Relaxed point defects in RbZnP (P63/mmc)

Each is one defect in a periodic cell, named by the atoms that it adds and removes. Nearby atoms may have rearranged, and its site needn't be the most stable one. Unless it was free, the lattice is the bulk crystal's, which may come from another functional.

One P vacancy (P17Rb18Zn18, charge +3), relaxed in r2SCAN+rVV10:
53
Lattice="0 0 10.738 12.2026 0 0 6.1013 10.5678 0" pbc="T T T"
Zn 2.624 0.835 2.685
Zn 9.582 0.835 2.679
Zn 6.097 1.118 2.68
P 4.142 2.415 2.686
P 8.06 2.408 2.681
Zn 4.129 4.726 2.681
Zn 8.075 4.718 2.679
Zn 12.203 5.367 2.682
P 6.105 5.878 2.683
P 10.069 5.888 2.68
P 14.336 5.893 2.684
Zn 6.104 8.165 2.677
Zn 10.209 8.224 2.679
Zn 14.202 8.228 2.676
P 8.119 9.295 2.684
P 16.292 9.3 2.679
P 12.205 9.383 2.682
Rb 2.056 3.539 5.4
Rb 6.105 3.534 5.442
Rb 10.151 3.539 5.402
Rb 4.081 7.045 5.439
Rb 8.131 7.041 5.44
Rb 6.105 10.545 5.404
Rb 12.206 7.108 5.502
Rb 10.227 10.535 5.504
Rb 14.185 10.536 5.504
P 4.069 4.699 8.05
P 2.033 1.182 8.052
P 6.106 1.186 8.052
P 10.179 1.182 8.053
Zn 4.068 2.358 8.05
Zn 8.144 2.358 8.052
Zn 12.208 2.355 8.051
P 8.142 4.699 8.054
P 12.208 4.697 8.052
Zn 6.106 5.877 8.052
Zn 10.17 5.872 8.052
Zn 14.244 5.874 8.05
P 6.106 8.227 8.052
P 10.166 8.221 8.052
P 14.248 8.222 8.052
Zn 8.133 9.401 8.051
Zn 12.207 9.399 8.051
Zn 16.282 9.402 8.051
Rb 12.204 7.109 10.6
Rb 10.223 10.536 10.601
Rb 14.182 10.535 10.599
Rb 2.057 3.539 10.703
Rb 6.102 3.533 10.662
Rb 10.152 3.537 10.702
Rb 4.078 7.043 10.664
Rb 8.128 7.043 10.664
Rb 6.105 10.544 10.7

One P vacancy (P17Rb18Zn18, charge +1), relaxed in r2SCAN+rVV10:
53
Lattice="0 0 10.738 12.2026 0 0 6.1013 10.5678 0" pbc="T T T"
Zn 2.206 1.103 2.672
Zn 9.973 1.074 2.688
Zn 6.106 1.166 2.68
P 4.094 2.38 2.682
P 8.115 2.385 2.682
Zn 4.073 4.727 2.681
Zn 8.133 4.732 2.68
Zn 12.209 4.742 2.676
P 6.103 5.882 2.683
P 10.174 5.867 2.683
P 14.239 5.871 2.683
Zn 6.112 8.207 2.68
Zn 10.186 8.227 2.68
Zn 14.223 8.226 2.68
P 8.128 9.386 2.682
P 12.205 9.401 2.683
P 16.287 9.372 2.682
Rb 12.205 0.013 5.37
Rb 2.039 3.52 5.37
Rb 6.107 3.531 5.39
Rb 10.17 3.521 5.375
Rb 4.071 7.047 5.395
Rb 8.14 7.045 5.397
Rb 12.205 7.045 5.394
Rb 10.191 10.557 5.41
Rb 14.216 10.554 5.418
P 2.038 1.179 8.05
Zn 4.071 2.355 8.047
P 4.069 4.7 8.044
Zn 14.238 5.874 8.049
P 6.107 1.179 8.052
P 10.175 1.178 8.053
Zn 8.141 2.356 8.054
Zn 12.208 2.353 8.051
P 8.141 4.7 8.058
P 12.207 4.695 8.052
Zn 6.105 5.875 8.051
Zn 10.175 5.873 8.054
P 6.106 8.224 8.053
P 10.172 8.221 8.052
P 14.242 8.222 8.053
Zn 8.137 9.4 8.05
Zn 12.206 9.395 8.052
Zn 16.278 9.399 8.052
Rb 12.203 0.014 10.733
Rb 2.038 3.521 10.73
Rb 6.099 3.531 10.714
Rb 10.17 3.521 10.732
Rb 4.066 7.043 10.707
Rb 8.137 7.047 10.708
Rb 12.204 7.044 10.71
Rb 10.19 10.556 10.69
Rb 14.215 10.556 10.687

One P vacancy (P17Rb18Zn18, charge -1), loosely relaxed in r2SCAN+rVV10:
53
Lattice="0 0 10.738 12.2026 0 0 6.1013 10.5678 0" pbc="T T T"
Rb 8.156 0.007 0.001
Rb 6.155 3.526 -0.001
Rb 14.182 3.461 0.035
Rb 8.127 7.03 -0.001
Rb 12.204 7.041 0.005
Rb 6.16 10.549 0.007
Rb 10.163 10.564 0.024
Zn 10.193 1.216 2.355
P 4.077 2.349 2.542
Zn 4.089 4.682 2.648
P 14.245 5.84 2.616
Zn 6.105 1.182 2.692
Zn 8.115 4.676 2.719
Zn 12.212 4.7 2.717
P 10.164 5.837 2.73
P 6.104 5.873 2.688
Zn 6.098 8.213 2.701
Zn 10.168 8.212 2.661
Zn 14.251 8.21 2.714
P 8.131 9.395 2.674
P 12.204 9.376 2.682
P 16.274 9.39 2.731
P 8.129 2.345 2.812
Zn 2.038 1.218 2.928
Rb 12.151 0.021 5.344
Rb 10.209 3.452 5.33
Rb 14.249 10.564 5.329
Rb 4.059 0.011 5.368
Rb 6.054 3.528 5.365
Rb 2.098 3.595 5.396
Rb 4.08 7.015 5.368
Rb 12.207 7.041 5.364
Rb 8.132 7.052 5.371
P 6.105 1.181 8.049
P 10.172 1.176 8.04
Zn 8.139 2.352 8.025
P 8.134 4.7 8.005
P 12.205 4.698 8.049
Zn 6.102 5.877 8.05
Zn 10.171 5.873 8.034
P 6.103 8.227 8.045
P 14.239 8.223 8.041
Zn 12.205 9.399 8.05
Zn 16.272 9.4 8.033
P 2.032 1.178 8.05
Zn 4.066 2.351 8.078
Zn 12.201 2.352 8.053
P 4.071 4.699 8.109
Zn 14.238 5.874 8.072
P 10.172 8.222 8.059
Zn 8.136 9.399 8.061
Rb 10.122 3.606 10.714
Rb 4.08 7.064 10.735

One P vacancy (P17Rb18Zn18, charge +2, atomic moments summing to 0.3 μB), relaxed in r2SCAN+rVV10:
53
Lattice="0 0 10.738 12.2026 0 0 6.1013 10.5678 0" pbc="T T T"
Zn 9.745 0.94 2.683
Zn 2.427 0.961 2.679
Zn 6.101 1.144 2.678
P 4.125 2.404 2.685
P 8.08 2.408 2.68
Zn 4.101 4.735 2.68
Zn 8.114 4.739 2.679
Zn 12.207 5.035 2.68
P 6.107 5.882 2.683
P 10.127 5.89 2.682
P 14.288 5.89 2.682
Zn 6.112 8.185 2.677
Zn 10.205 8.231 2.678
Zn 14.207 8.229 2.677
P 8.129 9.335 2.682
P 16.288 9.329 2.68
P 12.207 9.399 2.682
Rb 12.205 0.006 5.376
Rb 2.041 3.524 5.372
Rb 6.106 3.534 5.42
Rb 10.169 3.522 5.375
Rb 4.075 7.046 5.423
Rb 8.136 7.044 5.424
Rb 12.206 7.075 5.446
Rb 10.21 10.545 5.46
Rb 14.195 10.541 5.468
Zn 4.068 2.356 8.048
P 4.068 4.698 8.047
Zn 14.24 5.871 8.05
P 2.034 1.179 8.051
P 6.106 1.184 8.052
P 10.178 1.179 8.053
Zn 8.145 2.357 8.053
Zn 12.208 2.354 8.051
P 8.143 4.698 8.056
P 12.207 4.695 8.052
Zn 6.106 5.876 8.051
Zn 10.173 5.871 8.053
P 6.106 8.227 8.053
P 10.169 8.219 8.052
P 14.244 8.22 8.053
Zn 8.134 9.401 8.051
Zn 12.205 9.396 8.052
Zn 16.281 9.4 8.052
Rb 10.208 10.545 10.643
Rb 14.192 10.541 10.637
Rb 12.204 0.005 10.728
Rb 2.041 3.524 10.73
Rb 6.1 3.534 10.684
Rb 10.168 3.522 10.73
Rb 4.073 7.043 10.681
Rb 8.133 7.047 10.683
Rb 12.204 7.076 10.659

One Zn vacancy (P18Rb18Zn17, charge -2), loosely relaxed in r2SCAN+rVV10:
53
Lattice="0 0 10.738 12.2026 0 0 6.1013 10.5678 0" pbc="T T T"
Zn 2.023 1.173 2.68
Zn 6.102 1.177 2.684
Zn 10.179 1.174 2.683
P 4.058 2.345 2.684
P 8.144 2.347 2.683
P 12.202 2.347 2.684
Zn 4.049 4.683 2.682
Zn 8.149 4.686 2.68
Zn 12.203 4.684 2.684
P 6.099 5.861 2.683
P 10.173 5.864 2.683
P 14.232 5.865 2.685
Zn 6.101 8.219 2.684
Zn 10.164 8.214 2.682
Zn 14.242 8.215 2.684
P 8.129 9.394 2.683
P 12.204 9.394 2.683
P 16.277 9.394 2.684
Rb 8.138 0 5.389
Rb 6.103 3.513 5.402
Rb 8.146 7.046 5.399
Rb 16.263 7.047 5.399
Rb 12.203 7.056 5.386
Rb 10.174 10.566 5.389
Rb 12.207 0.124 5.52
Rb 10.306 3.457 5.537
Rb 14.099 3.451 5.543
P 12.203 4.758 8.049
Zn 14.184 5.912 8.047
P 2.054 1.158 8.053
P 6.105 1.177 8.053
P 10.163 1.169 8.052
Zn 4.052 2.293 8.054
Zn 8.157 2.291 8.051
P 4.058 4.699 8.053
P 8.155 4.697 8.052
Zn 6.106 5.867 8.053
Zn 10.23 5.918 8.052
P 6.102 8.221 8.053
P 10.168 8.241 8.054
P 14.25 8.237 8.051
Zn 8.175 9.439 8.053
Zn 12.212 9.4 8.053
Zn 16.235 9.448 8.05
Rb 12.204 0.125 10.587
Rb 14.097 3.449 10.558
Rb 10.3 3.455 10.569
Rb 8.137 0.003 10.718
Rb 6.1 3.513 10.705
Rb 8.143 7.047 10.705
Rb 16.262 7.045 10.707
Rb 12.208 7.06 10.717
Rb 10.174 10.566 10.716

One Zn vacancy (P18Rb18Zn17, charge -1, atomic moments summing to 0.5 μB), loosely relaxed in r2SCAN+rVV10:
53
Lattice="0 0 10.738 12.2026 0 0 6.1013 10.5678 0" pbc="T T T"
Rb 4.075 0.001 0.001
Rb 12.207 7.071 0.016
Zn 2.023 1.173 2.683
Zn 6.102 1.178 2.682
Zn 10.18 1.175 2.685
P 4.057 2.346 2.684
P 8.145 2.346 2.683
P 12.204 2.35 2.683
Zn 4.053 4.685 2.683
Zn 8.148 4.685 2.683
Zn 12.201 4.687 2.679
P 6.1 5.862 2.683
P 10.172 5.865 2.682
P 14.232 5.863 2.685
Zn 6.101 8.222 2.682
Zn 10.162 8.216 2.681
Zn 14.245 8.215 2.685
P 8.128 9.396 2.682
P 12.204 9.394 2.683
P 16.277 9.398 2.684
Rb 4.073 0.001 5.366
Rb 8.139 0.003 5.369
Rb 6.106 3.512 5.385
Rb 8.127 7.047 5.37
Rb 4.076 7.052 5.374
Rb 12.205 7.074 5.351
Rb 12.206 0.115 5.491
Rb 10.272 3.463 5.49
Rb 14.14 3.462 5.487
Zn 8.156 2.274 8.05
P 2.083 1.144 8.054
P 6.104 1.169 8.052
P 10.156 1.164 8.05
Zn 4.062 2.29 8.054
P 4.084 4.686 8.054
P 8.122 4.68 8.051
P 12.205 4.878 8.052
Zn 6.105 5.88 8.052
Zn 10.132 5.884 8.052
Zn 14.269 5.887 8.051
P 6.097 8.227 8.053
P 10.184 8.227 8.054
P 14.229 8.225 8.052
Zn 8.156 9.399 8.053
Zn 12.208 9.399 8.052
Zn 16.237 9.425 8.05
Rb 12.202 0.113 10.612
Rb 10.27 3.464 10.617
Rb 14.132 3.464 10.617
Rb 8.139 0.004 10.736
Rb 6.103 3.512 10.719
Rb 8.128 7.047 10.735
Rb 4.075 7.05 10.732

One interstitial P atom (P19Rb18Zn18, charge +1), loosely relaxed in r2SCAN+rVV10:
55
Lattice="0 0 10.738 12.2026 0 0 6.1013 10.5678 0" pbc="T T T"
Rb 2.029 3.489 0.01
P 11.668 2.516 1.929
Zn 9.939 1.019 2.516
Zn 12.146 4.816 2.582
P 14.212 5.89 2.623
P 8.142 9.231 2.596
Zn 6.094 1.095 2.697
P 4.083 2.362 2.723
P 8.061 2.383 2.658
Zn 4.006 4.719 2.666
Zn 8.09 4.73 2.718
P 6.046 5.842 2.698
Zn 6.068 8.167 2.678
Zn 10.191 8.163 2.701
Zn 14.208 8.204 2.656
P 16.251 9.341 2.725
P 12.184 9.364 2.685
Zn 2.302 0.856 2.824
P 10.105 5.869 2.751
P 12.993 2.431 3.503
Rb 10.251 3.481 5.333
Rb 6.082 3.528 5.398
Rb 12.222 6.998 5.373
Rb 16.257 7.046 5.406
Rb 8.114 7.069 5.382
Rb 6.083 10.457 5.443
Rb 14.217 10.551 5.389
Rb 10.18 10.544 5.457
Rb 2.385 3.781 5.688
P 8.13 4.705 7.891
P 10.175 1.184 8.028
Zn 8.134 2.351 7.977
Zn 10.177 5.88 7.973
P 10.174 8.219 8.039
P 14.241 8.231 8.045
Zn 12.204 9.392 8.041
Zn 16.274 9.404 8.047
P 2.057 1.184 8.077
P 6.107 1.178 8.051
Zn 4.095 2.365 8.143
Zn 12.22 2.358 8.065
P 12.215 4.709 8.075
Zn 6.121 5.889 8.066
P 6.108 8.225 8.051
Zn 8.147 9.401 8.052
Zn 14.252 5.902 8.157
P 4.108 4.729 8.262
Rb 9.862 3.694 10.504
Rb 6.111 3.522 10.732
Rb 8.127 7.003 10.693
Rb 12.159 7.034 10.706
Rb 16.274 7.094 10.733
Rb 6.125 10.467 10.668
Rb 10.191 10.527 10.703
Rb 14.209 10.546 10.653

One interstitial P atom (P19Rb18Zn18, charge -1), loosely relaxed in r2SCAN+rVV10:
55
Lattice="0 0 10.738 12.2026 0 0 6.1013 10.5678 0" pbc="T T T"
Rb 6.033 3.483 0.001
Rb 10.233 3.484 0.004
Rb 4.071 7.038 0.043
Rb 12.199 7.04 0.04
Rb 8.135 7.12 0.003
Rb 14.235 10.563 0.044
Rb 14.233 3.781 0.162
Rb 10.389 10.435 0.166
Rb 18.088 10.442 0.168
Zn 2.033 1.173 2.727
Zn 6.111 1.175 2.737
Zn 10.157 1.173 2.737
P 4.074 2.346 2.74
P 8.134 2.346 2.739
P 12.193 2.346 2.744
Zn 4.084 4.692 2.736
Zn 8.132 4.687 2.73
Zn 12.183 4.692 2.735
P 6.107 5.864 2.737
P 10.159 5.862 2.738
P 14.235 5.892 2.741
Zn 6.108 8.2 2.729
Zn 10.159 8.198 2.728
Zn 14.233 8.211 2.734
P 8.134 9.386 2.739
P 12.222 9.372 2.736
P 16.245 9.371 2.74
Rb 14.24 3.791 5.316
Rb 10.398 10.434 5.314
Rb 18.085 10.436 5.315
Rb 4.07 7.039 5.434
Rb 12.194 7.038 5.434
Rb 14.236 10.563 5.434
Rb 6.042 3.489 5.474
Rb 10.234 3.488 5.475
Rb 8.137 7.117 5.468
P 2.033 1.174 7.007
P 6.094 1.168 8.106
P 10.18 1.168 8.113
Zn 3.962 2.29 8.111
Zn 8.137 2.343 8.107
Zn 12.308 2.291 8.111
P 4.049 4.697 8.106
P 8.139 4.704 8.111
P 12.226 4.697 8.11
Zn 6.09 5.881 8.101
Zn 10.184 5.883 8.103
Zn 14.238 5.88 8.101
P 6.094 8.237 8.11
P 10.181 8.241 8.108
P 14.239 8.22 8.109
Zn 12.21 9.398 8.104
Zn 16.268 9.398 8.109
Zn 8.135 9.515 8.1
P 2.035 1.173 9.217

One interstitial P atom (P19Rb18Zn18, charge -3), loosely relaxed in r2SCAN+rVV10:
55
Lattice="0 0 10.738 12.2026 0 0 6.1013 10.5678 0" pbc="T T T"
Rb 8.134 0.003 0.049
Rb 4.076 7.039 0.046
Rb 12.205 7.044 0.048
Rb 14.235 3.992 0.13
Rb 10.575 10.323 0.127
Rb 17.905 10.326 0.141
Zn 2.032 1.174 1.994
P 12.19 2.35 2.648
P 8.134 9.371 2.64
Zn 6.096 1.204 2.724
Zn 10.167 1.204 2.721
P 4.069 2.347 2.675
P 8.131 2.353 2.746
Zn 4.095 4.67 2.723
Zn 12.171 4.673 2.724
Zn 6.132 8.192 2.72
Zn 10.135 8.191 2.72
Zn 8.129 4.687 2.774
P 6.105 5.86 2.777
P 10.158 5.858 2.789
P 14.236 5.898 2.788
Zn 14.233 8.211 2.772
P 12.226 9.371 2.779
P 16.237 9.37 2.772
Rb 18.15 10.466 5.24
Rb 14.229 3.705 5.264
Rb 10.319 10.461 5.252
Rb 8.14 0.029 5.431
Rb 4.088 7.04 5.441
Rb 12.189 7.035 5.447
Rb 5.958 3.439 5.525
Rb 10.313 3.442 5.528
Rb 8.142 7.192 5.521
P 2.04 1.173 6.863
P 6.059 1.171 8.114
P 10.218 1.18 8.122
Zn 8.136 2.307 8.118
P 4.036 4.679 8.117
P 8.136 4.697 8.089
P 12.239 4.678 8.136
Zn 6.07 5.895 8.111
Zn 10.202 5.894 8.128
Zn 14.24 5.89 8.082
P 14.247 8.237 8.087
P 6.126 8.261 8.121
P 10.156 8.262 8.129
Zn 12.205 9.401 8.078
Zn 16.285 9.409 8.079
Zn 3.725 2.162 8.24
Zn 12.547 2.164 8.246
Zn 8.138 9.771 8.242
P 2.032 1.177 9.895
Rb 6.003 3.47 10.701
Rb 10.249 3.477 10.708
Rb 8.13 7.116 10.714

One interstitial Zn atom (P18Rb18Zn19, charge +2), loosely relaxed in r2SCAN+rVV10:
55
Lattice="0 0 10.738 12.2026 0 0 6.1013 10.5678 0" pbc="T T T"
Zn 12.201 0.001 2.608
Zn 2.178 1.242 2.712
Zn 6.101 1.166 2.671
Zn 10.023 1.237 2.709
P 12.201 2.339 2.706
P 4.122 2.377 2.685
P 8.081 2.374 2.679
Zn 4.066 4.697 2.671
Zn 8.134 4.695 2.669
Zn 12.201 4.784 2.654
P 6.1 5.818 2.678
P 10.152 5.855 2.661
P 14.25 5.854 2.664
Zn 6.1 8.067 2.716
Zn 10.26 8.158 2.665
Zn 14.137 8.157 2.664
P 8.142 9.387 2.701
P 12.199 9.411 2.669
P 16.256 9.383 2.704
Rb 4.102 0.004 5.403
Rb 8.103 0.003 5.402
Rb 6.104 3.53 5.401
Rb 2.053 3.55 5.401
Rb 10.154 3.55 5.398
Rb 4.053 7.019 5.399
Rb 8.154 7.019 5.398
Rb 12.204 7.041 5.421
Rb 0.006 0.001 5.655
P 2.056 1.195 8.026
P 10.158 1.195 8.019
Zn 4.088 2.363 8.04
Zn 8.125 2.36 8.037
Zn 12.208 2.399 8.022
P 12.206 4.719 8.047
Zn 6.105 5.872 8.041
Zn 10.162 5.872 8.049
Zn 14.25 5.873 8.049
P 6.105 8.213 8.022
P 10.182 8.217 8.043
P 14.23 8.217 8.043
Zn 8.174 9.389 8.024
Zn 12.206 9.403 8.046
Zn 16.237 9.388 8.024
P 6.105 1.176 8.051
P 4.075 4.703 8.053
P 8.135 4.7 8.053
Rb 12.199 -0.001 10.371
Rb 4.073 0.008 10.69
Rb 8.13 0.007 10.689
Rb 2.042 3.522 10.692
Rb 6.102 3.526 10.691
Rb 10.163 3.519 10.691
Rb 4.069 7.043 10.691
Rb 8.134 7.043 10.691
Rb 12.203 7.045 10.658

P in place of one Rb atom (P19Rb17Zn18, charge +2), relaxed in r2SCAN+rVV10:
54
Lattice="0 0 10.738 12.2026 0 0 6.1013 10.5678 0" pbc="T T T"
Rb 1.978 3.395 0.043
Rb 6.074 3.545 0.024
Rb 13.8 10.552 -0.001
P 11.225 0.124 0.117
Rb 10.193 3.731 0.073
P 16.357 9.558 1.839
Zn 10.245 1.389 2.452
Zn 6.19 8.318 2.474
Zn 14.197 8.267 2.456
P 14.288 5.946 2.639
Zn 2.031 1.21 2.694
Zn 6.086 1.22 2.696
P 4.07 2.39 2.678
P 8.132 2.379 2.704
Zn 4.086 4.732 2.65
Zn 8.142 4.766 2.685
Zn 12.23 4.795 2.727
P 6.088 5.948 2.671
P 10.179 5.919 2.68
Zn 10.173 8.253 2.716
P 12.208 9.432 2.747
P 8.161 9.448 2.79
P 12.25 2.445 2.852
Rb 8.172 7.031 5.346
Rb 4.082 0 5.368
Rb 2.06 3.543 5.387
Rb 6.125 3.52 5.357
Rb 10.165 3.542 5.371
Rb 4.064 7.013 5.354
Rb 12.224 7.036 5.373
Rb 14.301 10.565 5.358
Rb 18.264 10.563 5.356
P 2.054 1.121 7.936
P 6.153 8.133 7.87
P 6.111 1.133 7.991
Zn 4.068 2.315 8.021
P 4.088 4.647 8.045
Zn 6.129 5.777 7.994
P 14.229 8.175 8.032
Zn 12.186 9.344 8.029
Zn 8.129 9.357 8.027
P 8.195 4.623 8.078
P 12.192 4.615 8.078
Zn 10.192 5.838 8.088
Zn 14.242 5.787 8.058
P 10.173 8.178 8.052
Zn 16.332 9.153 8.244
Zn 8.087 2.3 8.286
Zn 12.285 2.251 8.286
P 10.298 0.96 8.99
Rb 4.12 6.868 10.652
Rb 12.175 7.024 10.707
Rb 8.074 7.179 10.693
Rb 9.963 10.566 10.734

P in place of one Rb atom (P19Rb17Zn18, charge -2), loosely relaxed in r2SCAN+rVV10:
54
Lattice="0 0 10.738 12.2026 0 0 6.1013 10.5678 0" pbc="T T T"
Rb 1.9 3.277 0.002
Rb 6.111 3.512 0.003
Rb 4.196 7.268 0.009
Rb 10.001 10.553 0.002
Rb 10.154 3.617 0.075
Rb 12.229 7.023 0.052
Rb 14.15 10.497 0.098
Zn 10.204 1.144 2.646
Zn 1.991 1.147 2.713
Zn 6.092 1.166 2.704
P 4.05 2.329 2.693
P 8.131 2.337 2.742
Zn 4.056 4.681 2.659
Zn 8.116 4.684 2.698
Zn 12.212 4.677 2.714
P 6.09 5.872 2.677
P 10.167 5.865 2.698
P 14.239 5.859 2.686
Zn 6.093 8.244 2.711
Zn 10.159 8.204 2.715
Zn 14.25 8.202 2.723
P 12.193 9.37 2.725
P 12.2 2.355 2.821
P 8.142 9.377 2.758
P 16.257 9.375 2.835
Rb 6.074 3.523 5.386
Rb 14.199 3.535 5.441
Rb 10.196 3.588 5.367
Rb 8.185 6.994 5.374
Rb 12.243 7.011 5.428
Rb 16.256 7.063 5.442
Rb 6.155 10.514 5.353
Rb 10.244 10.52 5.382
Rb 14.189 10.511 5.372
P 10.154 1.199 7.568
P 2.133 1.133 7.82
P 6.189 8.152 7.887
Zn 8.14 2.344 7.998
Zn 6.125 5.851 8.038
Zn 8.165 9.377 8.031
P 6.119 1.159 8.135
Zn 4.089 2.339 8.058
P 4.082 4.69 8.14
P 8.16 4.683 8.086
Zn 10.221 5.836 8.1
P 10.223 8.188 8.097
P 14.307 8.233 8.127
Zn 12.26 9.368 8.125
Zn 12.255 2.187 8.21
P 12.232 4.638 8.151
Zn 14.247 5.874 8.159
Zn 16.441 9.433 8.24
P 10.894 0.747 9.684
Rb 8.057 7.166 10.734

P in place of one Rb atom (P19Rb17Zn18, charge -4), loosely relaxed in r2SCAN+rVV10:
54
Lattice="0 0 10.738 12.2026 0 0 6.1013 10.5678 0" pbc="T T T"
Rb 14.045 3.216 0.021
Rb 16.428 7.34 0.015
Rb 12.203 7.047 0.055
Zn 10.79 0.813 1.93
Zn 6.139 1.212 2.596
P 8.194 2.301 2.561
Zn 8.108 4.618 2.591
P 10.156 5.862 2.625
P 12.199 9.39 2.632
P 4.059 2.32 2.693
Zn 4.046 4.674 2.655
Zn 12.21 4.682 2.702
P 6.099 5.84 2.672
P 14.235 5.862 2.7
Zn 10.171 8.206 2.715
Zn 14.256 8.203 2.695
Zn 2.001 1.152 2.786
Zn 6.104 8.199 2.789
P 16.278 9.294 2.93
P 8.16 9.358 2.906
P 12.247 2.39 2.954
Rb 6.091 3.508 5.35
Rb 10.148 3.602 5.286
Rb 14.189 10.529 5.268
Rb 12.119 0.028 5.352
Rb 8.172 6.954 5.374
Rb 12.228 7.023 5.438
Rb 10.25 10.546 5.368
Rb 14.135 3.572 5.506
Rb 16.191 7.09 5.502
P 10.003 1.283 7.457
P 2.049 1.149 7.785
P 6.133 8.204 7.822
Zn 4.016 2.34 8.024
Zn 8.082 2.378 7.966
Zn 6.068 5.899 8.037
Zn 8.132 9.392 7.963
P 6.055 1.18 8.077
P 4.024 4.709 8.136
P 8.094 4.726 8.115
P 10.193 8.208 8.07
Zn 12.251 9.38 8.147
P 12.177 4.617 8.216
Zn 10.187 5.846 8.155
Zn 14.164 5.911 8.212
P 14.307 8.269 8.196
Zn 12.046 1.965 8.449
Zn 16.625 9.774 8.496
P 11.602 0.38 10.446
Rb 8.181 0.064 10.714
Rb 6.043 3.523 10.695
Rb 10.118 3.462 10.729
Rb 7.973 7.301 10.737
Rb 9.85 10.561 10.733

P in place of one Rb atom (P19Rb17Zn18, charge +1, atomic moments summing to 0.5 μB), loosely relaxed in r2SCAN+rVV10:
54
Lattice="0 0 10.738 12.2026 0 0 6.1013 10.5678 0" pbc="T T T"
Rb 1.961 3.383 0.049
Rb 6.078 3.547 0.016
Rb 13.823 10.548 0.002
Rb 10.206 3.694 0.07
P 11.185 0.242 0.159
P 16.354 9.526 1.908
Zn 10.255 1.355 2.409
Zn 6.176 8.303 2.497
Zn 14.217 8.265 2.461
Zn 4.088 4.725 2.648
Zn 2.023 1.206 2.716
Zn 6.092 1.216 2.685
P 4.071 2.385 2.677
P 8.141 2.375 2.696
Zn 8.138 4.744 2.672
Zn 12.231 4.784 2.733
P 6.096 5.94 2.679
P 10.176 5.915 2.676
P 14.289 5.942 2.652
Zn 10.172 8.247 2.711
P 12.212 9.427 2.735
P 8.158 9.443 2.785
P 12.249 2.448 2.903
Rb 8.213 0 5.348
Rb 8.173 7.023 5.343
Rb 18.252 10.557 5.349
Rb 2.075 3.547 5.403
Rb 6.124 3.517 5.359
Rb 10.156 3.527 5.373
Rb 4.065 7.012 5.355
Rb 12.22 7.035 5.373
Rb 10.187 10.564 5.369
P 2.049 1.122 7.942
P 6.145 8.133 7.864
P 6.119 1.137 8.002
Zn 4.07 2.313 8.029
Zn 6.126 5.786 7.995
P 14.234 8.18 8.021
Zn 8.125 9.359 8.022
Zn 12.19 9.352 8.035
P 4.079 4.644 8.061
P 8.187 4.62 8.057
P 12.196 4.611 8.073
Zn 10.19 5.834 8.089
Zn 14.238 5.808 8.071
P 10.174 8.173 8.057
Zn 16.332 9.216 8.208
Zn 12.266 2.248 8.268
Zn 8.124 2.293 8.28
P 10.26 0.969 8.907
Rb 4.14 6.923 10.642
Rb 12.184 7.019 10.711
Rb 8.069 7.176 10.69
Rb 9.963 10.565 10.733

P in place of one Rb atom (P19Rb17Zn18, charge -1, atomic moments summing to 0.5 μB), loosely relaxed in r2SCAN+rVV10:
54
Lattice="0 0 10.738 12.2026 0 0 6.1013 10.5678 0" pbc="T T T"
Rb 1.913 3.303 0.032
Rb 6.08 3.523 0.032
Rb 4.186 7.239 0.031
Rb 8.057 7.17 0.015
Rb 10.011 10.551 0.019
Rb 10.171 3.547 0.08
Rb 12.221 7.029 0.06
Rb 14.213 10.525 0.093
Zn 1.992 1.144 2.717
Zn 10.201 1.141 2.7
Zn 6.09 1.164 2.693
P 4.05 2.329 2.696
P 8.133 2.336 2.719
Zn 4.055 4.683 2.662
Zn 8.118 4.688 2.679
Zn 12.21 4.676 2.714
P 6.09 5.871 2.681
P 10.169 5.861 2.682
P 14.236 5.86 2.679
Zn 6.097 8.245 2.716
Zn 10.16 8.204 2.715
Zn 14.248 8.203 2.718
P 12.196 9.373 2.71
P 12.197 2.35 2.832
P 8.141 9.378 2.773
P 16.259 9.377 2.838
Rb 6.067 3.529 5.36
Rb 14.229 3.541 5.411
Rb 10.178 3.594 5.359
Rb 8.18 6.993 5.363
Rb 12.237 7.016 5.411
Rb 16.254 7.032 5.408
Rb 6.147 10.528 5.367
Rb 10.226 10.532 5.369
Rb 14.184 10.517 5.366
P 10.173 1.189 7.678
P 2.117 1.144 7.876
P 6.177 8.156 7.891
Zn 8.085 2.374 8.039
Zn 6.115 5.849 8.047
Zn 8.157 9.381 8.026
P 6.118 1.151 8.113
Zn 4.088 2.352 8.071
P 4.084 4.687 8.134
P 8.159 4.685 8.1
Zn 10.208 5.852 8.101
P 10.202 8.193 8.083
P 14.273 8.223 8.126
Zn 12.233 9.363 8.111
Zn 12.286 2.306 8.158
P 12.227 4.677 8.151
Zn 14.261 5.871 8.152
Zn 16.377 9.345 8.17
P 11.081 0.643 9.627

P in place of one Rb atom (P19Rb17Zn18, charge -3, atomic moments summing to 0.5 μB), loosely relaxed in r2SCAN+rVV10:
54
Lattice="0 0 10.738 12.2026 0 0 6.1013 10.5678 0" pbc="T T T"
Rb 1.89 3.269 0.025
Rb 4.208 7.277 0.034
Rb 12.218 7.034 0.053
Zn 10.452 0.988 2.053
Zn 6.153 1.182 2.649
P 8.218 2.289 2.578
Zn 8.137 4.623 2.646
Zn 2.001 1.153 2.735
P 4.08 2.315 2.691
Zn 4.074 4.67 2.655
Zn 12.227 4.668 2.708
P 6.12 5.842 2.687
P 14.255 5.85 2.698
P 10.177 5.853 2.678
Zn 6.106 8.217 2.742
Zn 10.174 8.199 2.719
Zn 14.266 8.193 2.707
P 12.207 9.372 2.689
P 8.155 9.37 2.828
P 12.231 2.365 2.866
P 16.276 9.318 2.877
Rb 10.189 3.515 5.324
Rb 14.261 10.55 5.312
Rb 12.115 0.035 5.366
Rb 6.102 3.507 5.351
Rb 8.173 6.99 5.366
Rb 12.248 7.017 5.422
Rb 10.228 10.542 5.366
Rb 14.178 3.545 5.464
Rb 16.236 7.067 5.463
P 10.04 1.25 7.699
P 2.059 1.148 7.836
P 6.135 8.204 7.884
Zn 4.033 2.345 8.025
Zn 8.077 2.39 8.004
Zn 6.086 5.896 8.027
Zn 8.134 9.391 8
P 6.067 1.18 8.061
P 4.053 4.701 8.128
P 8.115 4.729 8.055
Zn 10.206 5.849 8.085
P 10.205 8.206 8.07
Zn 12.253 9.384 8.083
P 12.206 4.629 8.176
Zn 14.21 5.891 8.202
P 14.311 8.254 8.162
Zn 12.125 2.094 8.382
Zn 16.462 9.592 8.431
P 11.281 0.52 10.347
Rb 6.077 3.525 10.71
Rb 10.122 3.581 10.724
Rb 8.02 7.226 10.735
Rb 9.937 10.563 10.735
Rb 14.151 10.562 10.729
